Relaxed surfaces of Hg2SnGeAs4 (I-4)

Miller indices refer to the conventional cell with roughly a = 6.2 Å, c = 11.8 Å. A slab's termination, or an adsorbate's site, needn't be the most stable one. Unless it was free, the lattice is the bulk crystal's, which may come from another functional.

A (103) slab (16 As, 4 Ge, 8 Hg and 4 Sn atoms), relaxed in r2SCAN+rVV10 with the first 12 atoms held:
32
Lattice="6.0302 0 0 -3.0151 10.7657 0 0 0 26.9423" pbc="T T F"
Hg 0 2.216 11.228
As 4.432 4.309 11.536
Hg 0 6.332 12.045
As -1.424 8.501 12.459
Ge 0 10.448 12.863
As 1.598 1.635 13.262
Sn 3.015 3.799 13.68
As 1.424 5.816 14.193
Hg 3.015 7.915 14.498
As 1.417 10.008 14.806
Hg 0 1.265 15.315
As 4.606 3.435 15.729
As 4.286 4.926 7.578
As -1.866 9.301 8.025
Sn 5.284 2.514 8.053
Hg -0.529 7.099 8.393
Hg 2.667 0.245 9.138
As 1.639 2.718 9.138
Ge 2.97 4.725 9.573
As 1.571 6.682 9.99
Sn 3.059 8.817 10.334
As 4.498 0.081 10.975
Ge 0.131 5.214 16.233
As -1.273 7.293 16.474
Sn 0.063 9.531 16.966
As 1.79 1.005 17.297
Hg 3.072 3.462 17.885
Hg 3.146 8.048 18.255
As 0.907 4.722 18.543
Ge -0.135 0.945 18.632
As 1.538 9.739 19.228
As -0.717 3.094 19.463

A (114) slab (32 As, 8 Ge, 16 Hg and 8 Sn atoms), relaxed in r2SCAN+rVV10 with the first 11 atoms held:
64
Lattice="8.5279 0 0 4.264 10.3348 0 0 0 33.5495" pbc="T T F"
Ge 2.132 3.188 15.57
Hg 6.396 3.188 15.57
As 10.665 5.633 15.586
Sn 4.264 6.596 16.775
Hg 8.528 6.596 16.775
As 4.141 9.212 16.831
As 8.651 9.22 16.826
As 2.127 2.318 17.856
As 6.401 2.114 17.995
Hg 6.396 10.004 17.979
Ge 10.66 10.004 17.979
As 1.166 2.524 6.798
Hg 7.724 4.039 7.588
As 6.638 6.401 7.827
Hg 0.407 0.539 8.109
As 2.495 5.661 8.18
As 5.053 2.147 8.535
Ge 2.651 3.268 8.662
As 8.81 10.07 9.015
Hg 8.739 6.379 9.363
Sn 4.553 6.619 9.423
As 4.316 9.233 9.972
Ge 10.651 10.12 10.691
As 1.975 2.36 10.799
Hg 6.981 10.017 10.846
As 6.085 2.22 10.861
Sn 8.374 3.42 11.829
As 4.533 5.875 11.95
As 8.549 6.032 11.997
Hg 3.904 3.364 12.173
As 10.62 9.314 13.001
Ge 6.49 6.68 13.154
Hg 10.875 6.672 13.161
As 6.36 9.129 13.208
As 8.611 2.47 14.322
Sn 8.513 10.061 14.364
Hg 12.708 10.197 14.362
As 4.15 2.341 14.531
As 6.399 5.833 15.447
Hg 4.279 3.106 19.148
Sn 8.524 3.064 19.202
As 4.375 5.715 19.235
As 8.392 5.686 19.248
As 10.656 9.16 20.284
Ge 6.382 6.442 20.432
Hg 10.636 6.529 20.353
As 6.401 8.899 20.391
Hg 4.302 9.974 21.542
As 4.179 2.158 21.595
Sn 8.501 9.868 21.62
As 8.668 2.25 21.696
Ge 2.216 3.028 22.768
As 2.449 5.452 22.751
As 6.394 5.678 22.764
Hg 6.317 3.018 22.871
Hg 8.776 6.488 23.569
As 4.093 8.721 23.994
As 8.528 9.058 24.151
Sn 4.378 6.017 24.544
Ge 10.711 10 24.584
Hg 1.518 0.127 24.715
As 2.228 2.491 25.136
Sn 8.276 3.588 25.309
As 6.223 1.893 25.364

A (211) slab (32 As, 8 Ge, 16 Hg and 8 Sn atoms), relaxed in r2SCAN+rVV10 with the first 22 atoms held:
64
Lattice="11.1799 0 0 0.4079 14.4531 0 0 0 24.7904" pbc="T T F"
As 7.182 0.089 10.626
As 7.386 7.316 10.626
Ge 2.541 6.06 11.081
Ge 2.745 13.287 11.081
As 3.143 1.123 11.382
As 3.347 8.349 11.382
Sn 9.554 0.046 11.738
Sn 9.758 7.272 11.738
As 10.333 2.511 12.165
As 10.537 9.737 12.165
Hg 5.59 1.258 12.395
Hg 5.794 8.485 12.395
As 6.58 3.687 12.781
As 6.784 10.914 12.781
Hg 1.626 2.47 13.052
Hg 1.83 9.697 13.052
As 2.507 4.938 13.253
As 2.711 12.164 13.253
Ge 8.842 3.682 13.709
Ge 9.046 10.909 13.709
As 9.648 5.971 14.01
As 9.852 13.198 14.01
As 5.042 1.661 7.48
As 1.113 9.893 7.646
As 0.97 2.637 7.662
As 5.077 8.071 7.767
Hg 4.779 13.813 8.213
As 8.142 10.843 8.269
As 8.045 3.812 8.508
Hg 0.416 0.43 8.619
Hg 0.588 7.652 8.573
Ge 6.945 1.841 8.944
Ge 6.954 8.897 8.863
Sn 3.345 9.564 8.992
Sn 3.141 2.648 9.163
As 3.906 5.17 9.261
Hg 10.391 3.338 9.532
Hg 10.438 10.468 9.523
As 4.294 11.923 9.783
Hg 6.276 4.854 10.282
As 0.23 5.836 10.273
As 0.414 13.017 10.25
Hg 7.035 11.886 10.359
Sn 5.045 12.207 14.273
Sn 4.869 4.923 14.352
As 5.476 7.439 14.837
As 5.553 0.186 14.933
Hg 0.91 6.054 15.086
Hg 8.016 7.63 15.239
As 1.518 0.852 15.261
Hg 0.962 12.531 15.308
Hg 8.265 0.639 15.352
As 1.742 8.496 15.423
Ge 3.718 1.525 15.703
As 9.219 9.907 15.963
As 8.884 3.02 16.103
Sn 0.357 2.942 16.211
As 4.357 10.758 16.43
Ge 3.889 8.253 16.623
As 4.14 3.69 16.696
Hg 6.929 10.734 16.781
As 1.959 4.642 17.253
As 2.333 11.847 17.424
Sn 0.578 9.711 17.508
